Relaxed structures: P63mc BeO(0001)A on P21 Te2O5(001)

8 cells of BeO(0001)A on 2 of Te2O5(001), with [11-20] along [100]; the film is strained by +0.5% and −0.1% in the plane and +0.0% along its normal. The learned potential PET-MAD placed the film on the substrate, for up to three pairs of terminations. DFT then relaxed up to 6 Å on each side of the interface, with the rest of the substrate held and the rest of the film rigid, and the same atoms of each slab alone.

The interface (72 Be, 132 O and 24 Te atoms), relaxed in r2SCAN+rVV10:
228
Lattice="0 5.3706 0 -9.3615 0 0 0 0 56" pbc="T T F"
O -7.599 0.84 6.655
O -2.918 0.84 6.655
Te -9.09 1.297 7.54
Te -4.409 1.297 7.54
O -8.411 2.681 8.768
O -3.73 2.681 8.768
O -8.939 5.297 8.922
O -4.258 5.297 8.922
O -6.363 1.237 9.74
O -1.682 1.237 9.74
O -6.292 3.908 9.777
O -1.611 3.908 9.777
Te -7.532 2.623 10.452
Te -2.852 2.623 10.452
Te -5.209 5.284 10.6
Te -0.529 5.284 10.6
O -8.686 1.296 11.297
O -4.005 1.296 11.297
O -8.628 3.983 11.272
O -3.947 3.983 11.272
O -6.567 2.541 12.112
O -1.886 2.541 12.112
O -6.036 5.239 12.293
O -1.356 5.239 12.293
Te -7.012 1.25 13.473
Te -2.331 1.25 13.473
O -5.369 1.565 14.309
O -0.688 1.565 14.309
O -7.709 2.97 14.407
O -3.029 2.97 14.407
Te -9.352 3.286 15.243
Te -4.672 3.286 15.243
O -8.377 4.667 16.423
O -3.696 4.667 16.423
O -8.923 2.013 16.605
O -4.242 2.013 16.605
O -6.311 0.617 17.444
O -1.63 0.617 17.444
O -6.297 3.296 17.406
O -1.616 3.296 17.406
Te -7.526 4.66 18.075
Te -2.845 4.66 18.075
Te -5.186 1.944 18.268
Te -0.505 1.944 18.268
O -8.651 0.617 18.899
O -3.97 0.617 18.899
O -8.637 3.308 18.937
O -3.957 3.308 18.937
O -6.583 4.591 19.738
O -1.902 4.591 19.738
O -6.036 1.937 19.921
O -1.356 1.937 19.921
Te -7.012 3.318 21.1
Te -2.331 3.318 21.1
O -5.369 3.634 21.936
O -0.688 3.634 21.936
O -7.709 5.039 22.034
O -3.029 5.039 22.034
Te -9.352 5.354 22.87
Te -4.672 5.354 22.87
O -8.414 1.359 24.062
O -3.669 1.352 24.074
O -8.917 4.059 24.215
O -4.271 4.069 24.238
O -6.262 2.577 25.029
O -6.381 5.29 24.999
O -1.554 2.57 25.126
O -1.688 5.247 25.089
Te -7.525 1.318 25.706
Te -2.861 1.316 25.758
Te -5.243 3.969 25.902
Te -0.477 3.966 25.879
O -8.579 2.714 26.531
O -3.908 2.723 26.538
O -8.738 0.035 26.569
O -4.042 0.005 26.552
O -6.606 1.271 27.386
O -1.983 1.142 27.476
O -6.097 3.975 27.518
O -1.282 3.845 27.616
Te -2.454 4.986 28.605
Te -7.167 0.095 28.794
O -1.179 0.143 29.848
O -5.546 0.177 29.75
O -7.863 1.598 29.751
O -2.596 3.019 30.307
Be -5.588 0.257 31.294
Be -8.038 1.59 31.27
Be -3.214 1.8 31.344
Be -1.048 0.226 31.415
Be -1.284 2.951 31.35
Be -3.231 4.105 31.434
Be -5.725 2.898 31.74
Be -8.077 4.25 31.72
O -4.034 0.236 31.816
O -8.812 0.235 31.94
O -8.866 2.924 31.866
O -6.499 4.247 31.939
O -6.456 1.557 31.973
O -1.763 1.565 32.045
O -4.208 2.925 32.057
O -1.76 4.302 32.112
Be -4.092 0.237 33.519
Be -8.835 0.257 33.599
Be -6.487 1.544 33.605
Be -1.785 1.572 33.634
Be -8.856 2.891 33.566
Be -6.47 4.278 33.634
Be -4.13 2.917 33.669
Be -1.777 4.274 33.672
O -5.676 0.227 34.133
O -8.039 1.578 34.142
O -8.041 4.258 34.118
O -0.996 0.244 34.195
O -3.354 1.569 34.161
O -5.712 2.917 34.163
O -1.003 2.915 34.183
O -3.357 4.268 34.17
Be -5.695 0.233 35.799
Be -1.014 0.233 35.799
Be -8.035 1.575 35.799
Be -3.354 1.575 35.799
Be -5.695 2.918 35.799
Be -1.014 2.918 35.799
Be -8.035 4.261 35.799
Be -3.354 4.261 35.799
O -8.818 0.233 36.331
O -4.138 0.233 36.331
O -6.478 1.576 36.331
O -1.797 1.576 36.331
O -8.818 2.918 36.331
O -4.138 2.918 36.331
O -6.478 4.261 36.331
O -1.797 4.261 36.331
Be -8.817 0.233 37.983
Be -4.136 0.233 37.983
Be -6.476 1.576 37.983
Be -1.796 1.576 37.983
Be -8.817 2.918 37.983
Be -4.136 2.918 37.983
Be -6.476 4.261 37.983
Be -1.796 4.261 37.983
O -5.693 0.233 38.516
O -1.012 0.233 38.516
O -8.033 1.576 38.516
O -3.353 1.576 38.516
O -5.693 2.918 38.516
O -1.012 2.918 38.516
O -8.033 4.261 38.516
O -3.353 4.261 38.516
Be -5.695 0.233 40.167
Be -1.014 0.233 40.167
Be -8.035 1.575 40.167
Be -3.354 1.575 40.167
Be -5.695 2.918 40.167
Be -1.014 2.918 40.167
Be -8.035 4.261 40.167
Be -3.354 4.261 40.167
O -8.818 0.233 40.699
O -4.138 0.233 40.699
O -6.478 1.576 40.699
O -1.797 1.576 40.699
O -8.818 2.918 40.699
O -4.138 2.918 40.699
O -6.478 4.261 40.699
O -1.797 4.261 40.699
Be -8.817 0.233 42.351
Be -4.136 0.233 42.351
Be -6.476 1.576 42.351
Be -1.796 1.576 42.351
Be -8.817 2.918 42.351
Be -4.136 2.918 42.351
Be -6.476 4.261 42.351
Be -1.796 4.261 42.351
O -5.693 0.233 42.884
O -1.012 0.233 42.884
O -8.033 1.576 42.884
O -3.353 1.576 42.884
O -5.693 2.918 42.884
O -1.012 2.918 42.884
O -8.033 4.261 42.884
O -3.353 4.261 42.884
Be -5.695 0.233 44.535
Be -1.014 0.233 44.535
Be -8.035 1.575 44.535
Be -3.354 1.575 44.535
Be -5.695 2.918 44.535
Be -1.014 2.918 44.535
Be -8.035 4.261 44.535
Be -3.354 4.261 44.535
O -8.818 0.233 45.067
O -4.138 0.233 45.067
O -6.478 1.576 45.067
O -1.797 1.576 45.067
O -8.818 2.918 45.067
O -4.138 2.918 45.067
O -6.478 4.261 45.067
O -1.797 4.261 45.067
Be -8.816 0.234 46.705
Be -4.168 0.234 46.703
Be -6.458 1.549 46.702
Be -1.778 1.604 46.702
Be -8.848 2.919 46.703
Be -4.136 2.919 46.705
Be -1.778 4.234 46.702
Be -6.459 4.289 46.702
O -5.693 0.233 47.209
O -1.012 2.918 47.209
O -0.996 0.234 47.259
O -8.042 1.562 47.257
O -3.361 1.591 47.259
O -5.676 2.919 47.259
O -3.361 4.247 47.257
O -8.042 4.276 47.259
Be -1.297 0.236 48.836
Be -3.216 1.338 48.837
Be -7.894 1.816 48.834
Be -5.977 2.921 48.836
Be -7.897 4.023 48.837
Be -3.213 4.502 48.834
Be -5.694 0.235 48.949
Be -1.014 2.92 48.949
O -4.137 0.233 49.351
O -6.478 1.575 49.352
O -1.799 1.581 49.354
O -8.818 2.918 49.351
O -6.48 4.266 49.354
O -1.797 4.26 49.352

The strained slab of P63mc BeO(0001)A alone (72 Be and 72 O atoms), relaxed in r2SCAN+rVV10:
144
Lattice="0 5.3706 0 -9.3615 0 0 0 0 33.6" pbc="T T F"
O -2.609 0.212 7.273
O -7.288 2.897 7.273
Be -1.289 0.212 8.248
Be -5.968 2.897 8.248
Be -3.269 1.356 8.251
Be -7.948 1.753 8.251
Be -7.948 4.041 8.251
Be -3.269 4.439 8.251
O -8.84 0.211 8.581
O -4.16 2.897 8.582
Be -5.721 0.212 8.851
Be -1.04 2.897 8.851
O -4.207 0.212 9.025
O -6.483 1.519 9.025
O -1.803 1.591 9.024
O -8.887 2.897 9.024
O -1.803 4.204 9.024
O -6.483 4.275 9.025
Be -8.842 0.212 10.421
Be -4.161 2.897 10.422
Be -4.143 0.212 10.629
Be -1.83 1.538 10.628
Be -6.511 1.571 10.629
Be -8.824 2.897 10.628
Be -6.511 4.224 10.629
Be -1.83 4.256 10.628
O -1.02 0.212 11.114
O -8.069 1.539 11.114
O -3.388 1.57 11.114
O -5.701 2.897 11.114
O -3.388 4.224 11.114
O -8.069 4.256 11.114
O -5.72 0.212 11.154
O -1.039 2.897 11.154
Be -5.721 0.212 12.765
Be -1.04 0.212 12.765
Be -8.062 1.555 12.765
Be -3.381 1.555 12.765
Be -5.721 2.897 12.765
Be -1.04 2.897 12.765
Be -8.062 4.24 12.765
Be -3.381 4.24 12.765
O -8.845 0.212 13.297
O -4.164 0.212 13.297
O -6.505 1.555 13.297
O -1.824 1.555 13.297
O -8.845 2.898 13.297
O -4.164 2.898 13.297
O -6.505 4.24 13.297
O -1.824 4.24 13.297
Be -8.843 0.213 14.949
Be -4.162 0.213 14.949
Be -6.503 1.555 14.949
Be -1.822 1.555 14.949
Be -8.843 2.898 14.949
Be -4.162 2.898 14.949
Be -6.503 4.241 14.949
Be -1.822 4.241 14.949
O -5.719 0.212 15.482
O -1.039 0.212 15.482
O -8.06 1.555 15.482
O -3.379 1.555 15.482
O -5.719 2.898 15.482
O -1.039 2.898 15.482
O -8.06 4.24 15.482
O -3.379 4.24 15.482
Be -5.721 0.212 17.133
Be -1.04 0.212 17.133
Be -8.062 1.555 17.133
Be -3.381 1.555 17.133
Be -5.721 2.897 17.133
Be -1.04 2.897 17.133
Be -8.062 4.24 17.133
Be -3.381 4.24 17.133
O -8.845 0.212 17.665
O -4.164 0.212 17.665
O -6.505 1.555 17.665
O -1.824 1.555 17.665
O -8.845 2.898 17.665
O -4.164 2.898 17.665
O -6.505 4.24 17.665
O -1.824 4.24 17.665
Be -8.843 0.213 19.317
Be -4.162 0.213 19.317
Be -6.503 1.555 19.317
Be -1.822 1.555 19.317
Be -8.843 2.898 19.317
Be -4.162 2.898 19.317
Be -6.503 4.241 19.317
Be -1.822 4.241 19.317
O -5.719 0.212 19.849
O -1.039 0.212 19.849
O -8.06 1.555 19.849
O -3.379 1.555 19.849
O -5.719 2.898 19.849
O -1.039 2.898 19.849
O -8.06 4.24 19.849
O -3.379 4.24 19.849
Be -5.721 0.212 21.5
Be -1.04 0.212 21.5
Be -8.062 1.555 21.5
Be -3.381 1.555 21.5
Be -5.721 2.897 21.5
Be -1.04 2.897 21.5
Be -8.062 4.24 21.5
Be -3.381 4.24 21.5
O -8.845 0.212 22.033
O -4.164 0.212 22.033
O -6.505 1.555 22.033
O -1.824 1.555 22.033
O -8.845 2.898 22.033
O -4.164 2.898 22.033
O -6.505 4.24 22.033
O -1.824 4.24 22.033
Be -8.843 0.213 23.671
Be -4.194 0.214 23.668
Be -6.485 1.528 23.667
Be -1.805 1.583 23.667
Be -8.875 2.899 23.668
Be -4.162 2.898 23.671
Be -1.804 4.213 23.667
Be -6.486 4.269 23.667
O -5.719 0.213 24.175
O -1.022 0.213 24.225
O -8.068 1.541 24.223
O -3.387 1.57 24.225
O -5.703 2.899 24.225
O -1.038 2.898 24.175
O -3.387 4.227 24.223
O -8.068 4.256 24.225
Be -1.323 0.215 25.802
Be -3.243 1.317 25.803
Be -7.92 1.796 25.8
Be -6.004 2.901 25.802
Be -7.923 4.003 25.803
Be -3.24 4.481 25.8
Be -5.721 0.214 25.915
Be -1.04 2.9 25.915
O -4.164 0.212 26.317
O -6.505 1.554 26.317
O -1.825 1.56 26.32
O -8.845 2.898 26.317
O -6.506 4.246 26.32
O -1.824 4.24 26.317

The interface (72 Be, 132 O and 24 Te atoms), relaxed in r2SCAN+rVV10:
228
Lattice="0 5.3706 0 -9.3615 0 0 0 0 56" pbc="T T F"
O -7.599 0.84 6.545
O -2.918 0.84 6.545
Te -9.09 1.297 7.43
Te -4.409 1.297 7.43
O -8.411 2.681 8.658
O -3.73 2.681 8.658
O -8.939 5.297 8.812
O -4.258 5.297 8.812
O -6.363 1.237 9.63
O -1.682 1.237 9.63
O -6.292 3.908 9.666
O -1.611 3.908 9.666
Te -7.532 2.623 10.342
Te -2.852 2.623 10.342
Te -5.209 5.284 10.49
Te -0.529 5.284 10.49
O -8.686 1.296 11.186
O -4.005 1.296 11.186
O -8.628 3.983 11.161
O -3.947 3.983 11.161
O -6.567 2.541 12.002
O -1.886 2.541 12.002
O -6.036 5.239 12.183
O -1.356 5.239 12.183
Te -7.012 1.25 13.363
Te -2.331 1.25 13.363
O -5.369 1.565 14.199
O -0.688 1.565 14.199
O -7.709 2.97 14.296
O -3.029 2.97 14.296
Te -9.352 3.286 15.133
Te -4.672 3.286 15.133
O -8.377 4.667 16.312
O -3.696 4.667 16.312
O -8.923 2.013 16.495
O -4.242 2.013 16.495
O -6.311 0.617 17.334
O -1.63 0.617 17.334
O -6.297 3.296 17.296
O -1.616 3.296 17.296
Te -7.526 4.66 17.965
Te -2.845 4.66 17.965
Te -5.186 1.944 18.158
Te -0.505 1.944 18.158
O -8.651 0.617 18.789
O -3.97 0.617 18.789
O -8.637 3.308 18.827
O -3.957 3.308 18.827
O -6.583 4.591 19.628
O -1.902 4.591 19.628
O -6.036 1.937 19.81
O -1.356 1.937 19.81
Te -7.012 3.318 20.99
Te -2.331 3.318 20.99
O -5.369 3.634 21.826
O -0.688 3.634 21.826
O -7.709 5.039 21.924
O -3.029 5.039 21.924
Te -9.352 5.354 22.76
Te -4.672 5.354 22.76
O -3.717 1.316 24.019
O -8.406 1.351 23.95
O -8.96 4.049 24.112
O -4.271 4.032 24.098
O -6.307 5.368 24.947
O -6.396 2.702 24.959
O -1.703 2.667 25.04
O -1.625 5.359 25.009
Te -7.57 1.325 25.618
Te -2.893 1.304 25.709
Te -5.205 3.977 25.763
Te -0.516 3.98 25.793
O -8.713 2.63 26.44
O -4.07 2.625 26.467
O -8.636 5.315 26.468
O -3.994 5.285 26.486
O -6.599 1.412 27.267
O -2.019 1.283 27.422
O -6.114 4.021 27.433
O -1.401 3.918 27.46
Te -6.559 0.105 28.655
Te -1.931 5.245 28.792
O -0.223 0.389 29.178
O -4.874 0.584 29.151
Be -4.797 0.541 30.832
Be -0.102 0.618 30.821
Be -0.091 3.215 31.13
Be -4.798 3.3 31.134
Be -2.428 1.98 31.181
O -6.323 0.499 31.312
O -1.659 0.664 31.263
O -8.75 1.901 31.319
O -4.002 1.936 31.303
O -6.309 3.284 31.315
O -1.617 3.26 31.262
O -8.689 4.589 31.346
Be -7.112 4.564 31.311
O -4.067 4.611 31.315
Be -1.676 0.546 32.894
Be -6.34 0.615 32.913
Be -8.668 1.886 32.898
Be -6.355 3.199 32.932
Be -1.68 3.318 32.914
Be -3.988 4.629 32.896
Be -4.023 1.907 32.997
Be -8.721 4.613 33.015
O -4.792 0.583 33.5
O -0.126 0.569 33.498
O -7.137 1.905 33.503
O -2.455 1.929 33.456
O -4.791 3.253 33.49
O -0.12 3.262 33.489
O -7.141 4.595 33.467
O -2.454 4.616 33.489
Be -4.795 0.572 35.129
Be -0.114 0.572 35.129
Be -7.135 1.914 35.129
Be -2.454 1.914 35.129
Be -4.795 3.257 35.129
Be -0.114 3.257 35.129
Be -7.135 4.6 35.129
Be -2.454 4.6 35.129
O -6.352 0.572 35.661
O -1.671 0.572 35.661
O -8.692 1.915 35.661
O -4.011 1.915 35.661
O -6.352 3.257 35.661
O -1.671 3.257 35.661
O -8.692 4.6 35.661
O -4.011 4.6 35.661
Be -6.353 0.572 37.313
Be -1.673 0.572 37.313
Be -8.694 1.915 37.313
Be -4.013 1.915 37.313
Be -6.353 3.258 37.313
Be -1.673 3.258 37.313
Be -8.694 4.6 37.313
Be -4.013 4.6 37.313
O -4.796 0.572 37.845
O -0.116 0.572 37.845
O -7.137 1.915 37.845
O -2.456 1.915 37.845
O -4.796 3.257 37.845
O -0.116 3.257 37.845
O -7.137 4.6 37.845
O -2.456 4.6 37.845
Be -4.795 0.572 39.496
Be -0.114 0.572 39.496
Be -7.135 1.914 39.496
Be -2.454 1.914 39.496
Be -4.795 3.257 39.496
Be -0.114 3.257 39.496
Be -7.135 4.6 39.496
Be -2.454 4.6 39.496
O -6.352 0.572 40.029
O -1.671 0.572 40.029
O -8.692 1.915 40.029
O -4.011 1.915 40.029
O -6.352 3.257 40.029
O -1.671 3.257 40.029
O -8.692 4.6 40.029
O -4.011 4.6 40.029
Be -6.353 0.572 41.681
Be -1.673 0.572 41.681
Be -8.694 1.915 41.681
Be -4.013 1.915 41.681
Be -6.353 3.258 41.681
Be -1.673 3.258 41.681
Be -8.694 4.6 41.681
Be -4.013 4.6 41.681
O -4.796 0.572 42.213
O -0.116 0.572 42.213
O -7.137 1.915 42.213
O -2.456 1.915 42.213
O -4.796 3.257 42.213
O -0.116 3.257 42.213
O -7.137 4.6 42.213
O -2.456 4.6 42.213
Be -4.795 0.572 43.864
Be -0.114 0.572 43.864
Be -7.135 1.914 43.864
Be -2.454 1.914 43.864
Be -4.795 3.257 43.864
Be -0.114 3.257 43.864
Be -7.135 4.6 43.864
Be -2.454 4.6 43.864
O -6.352 0.572 44.397
O -1.671 0.572 44.397
O -8.692 1.915 44.397
O -4.011 1.915 44.397
O -6.352 3.257 44.397
O -1.671 3.257 44.397
O -8.692 4.6 44.397
O -4.011 4.6 44.397
Be -6.346 0.573 46.048
Be -1.667 0.575 46.014
Be -8.694 1.925 46.049
Be -4.015 1.909 46.05
Be -6.348 3.26 46.014
Be -1.665 3.258 46.048
Be -8.696 4.595 46.05
Be -4.013 4.611 46.049
O -0.109 0.575 46.549
O -7.131 1.917 46.546
O -2.454 1.915 46.544
O -4.79 3.261 46.549
O -7.134 4.6 46.544
O -2.451 4.603 46.546
O -4.796 0.574 46.671
O -0.115 3.259 46.671
Be -0.222 0.578 48.162
Be -2.4 1.826 48.156
Be -7.081 2.014 48.159
Be -4.903 3.264 48.162
Be -7.08 4.511 48.156
Be -2.4 4.699 48.159
Be -4.793 0.575 48.42
Be -0.113 3.26 48.42
O -1.672 0.583 48.653
O -6.353 3.268 48.653
O -6.452 0.576 48.81
O -8.645 1.839 48.816
O -3.965 1.999 48.811
O -1.771 3.261 48.81
O -3.965 4.525 48.816
O -8.646 4.684 48.811
Be -7.911 0.574 49.375
Be -3.23 3.26 49.375

The strained slab of P63mc BeO(0001)A alone (72 Be and 72 O atoms), relaxed in r2SCAN+rVV10:
144
Lattice="0 5.3706 0 -9.3615 0 0 0 0 32" pbc="T T F"
Be -4.815 0.524 6.868
Be -0.134 0.598 6.868
Be -2.408 1.903 6.867
Be -0.134 3.209 6.868
Be -4.815 3.283 6.868
Be -7.088 4.589 6.867
O -4.009 1.903 7.025
O -8.689 4.588 7.025
O -6.319 0.511 7.064
O -1.638 0.611 7.064
O -8.752 1.903 7.064
O -1.639 3.196 7.064
O -6.319 3.296 7.063
O -4.071 4.589 7.064
Be -1.689 0.528 8.661
Be -6.37 0.593 8.661
Be -8.655 1.903 8.662
Be -6.37 3.214 8.661
Be -1.689 3.279 8.661
Be -3.974 4.589 8.662
Be -4.01 1.903 8.771
Be -8.691 4.589 8.771
O -4.789 0.568 9.239
O -0.108 0.554 9.239
O -2.462 1.904 9.239
O -4.789 3.239 9.239
O -0.108 3.253 9.239
O -7.142 4.589 9.239
O -7.134 1.904 9.255
O -2.453 4.589 9.255
Be -4.791 0.561 10.882
Be -0.111 0.561 10.882
Be -7.132 1.904 10.882
Be -2.451 1.904 10.882
Be -4.791 3.246 10.882
Be -0.111 3.246 10.882
Be -7.132 4.589 10.882
Be -2.451 4.589 10.882
O -6.348 0.561 11.415
O -1.668 0.561 11.415
O -8.689 1.904 11.415
O -4.008 1.904 11.415
O -6.348 3.247 11.415
O -1.668 3.247 11.415
O -8.689 4.589 11.415
O -4.008 4.589 11.415
Be -6.35 0.561 13.067
Be -1.669 0.561 13.067
Be -8.691 1.904 13.067
Be -4.01 1.904 13.067
Be -6.35 3.247 13.067
Be -1.669 3.247 13.067
Be -8.691 4.589 13.067
Be -4.01 4.589 13.067
O -4.793 0.561 13.599
O -0.112 0.561 13.599
O -7.133 1.904 13.599
O -2.453 1.904 13.599
O -4.793 3.247 13.599
O -0.112 3.247 13.599
O -7.133 4.589 13.599
O -2.453 4.589 13.599
Be -4.791 0.561 15.25
Be -0.111 0.561 15.25
Be -7.132 1.904 15.25
Be -2.451 1.904 15.25
Be -4.791 3.246 15.25
Be -0.111 3.246 15.25
Be -7.132 4.589 15.25
Be -2.451 4.589 15.25
O -6.348 0.561 15.783
O -1.668 0.561 15.783
O -8.689 1.904 15.783
O -4.008 1.904 15.783
O -6.348 3.247 15.783
O -1.668 3.247 15.783
O -8.689 4.589 15.783
O -4.008 4.589 15.783
Be -6.35 0.561 17.435
Be -1.669 0.561 17.435
Be -8.691 1.904 17.435
Be -4.01 1.904 17.435
Be -6.35 3.247 17.435
Be -1.669 3.247 17.435
Be -8.691 4.589 17.435
Be -4.01 4.589 17.435
O -4.793 0.561 17.967
O -0.112 0.561 17.967
O -7.133 1.904 17.967
O -2.453 1.904 17.967
O -4.793 3.247 17.967
O -0.112 3.247 17.967
O -7.133 4.589 17.967
O -2.453 4.589 17.967
Be -4.791 0.561 19.618
Be -0.111 0.561 19.618
Be -7.132 1.904 19.618
Be -2.451 1.904 19.618
Be -4.791 3.246 19.618
Be -0.111 3.246 19.618
Be -7.132 4.589 19.618
Be -2.451 4.589 19.618
O -6.348 0.561 20.151
O -1.668 0.561 20.151
O -8.689 1.904 20.151
O -4.008 1.904 20.151
O -6.348 3.247 20.151
O -1.668 3.247 20.151
O -8.689 4.589 20.151
O -4.008 4.589 20.151
Be -6.342 0.562 21.802
Be -1.664 0.564 21.768
Be -8.691 1.915 21.803
Be -4.012 1.898 21.803
Be -6.345 3.249 21.768
Be -1.662 3.247 21.802
Be -8.693 4.584 21.803
Be -4.01 4.6 21.803
O -0.106 0.565 22.303
O -7.128 1.907 22.3
O -2.45 1.904 22.298
O -4.787 3.25 22.303
O -7.131 4.59 22.298
O -2.447 4.592 22.3
O -4.793 0.563 22.425
O -0.112 3.248 22.425
Be -0.219 0.568 23.916
Be -2.397 1.815 23.91
Be -7.077 2.003 23.913
Be -4.9 3.253 23.916
Be -7.077 4.5 23.91
Be -2.397 4.688 23.913
Be -4.79 0.564 24.174
Be -0.11 3.25 24.174
O -1.669 0.572 24.407
O -6.349 3.257 24.407
O -6.449 0.565 24.564
O -8.642 1.829 24.569
O -3.962 1.988 24.565
O -1.768 3.251 24.564
O -3.962 4.514 24.569
O -8.643 4.673 24.565
Be -7.907 0.564 25.129
Be -3.227 3.249 25.129
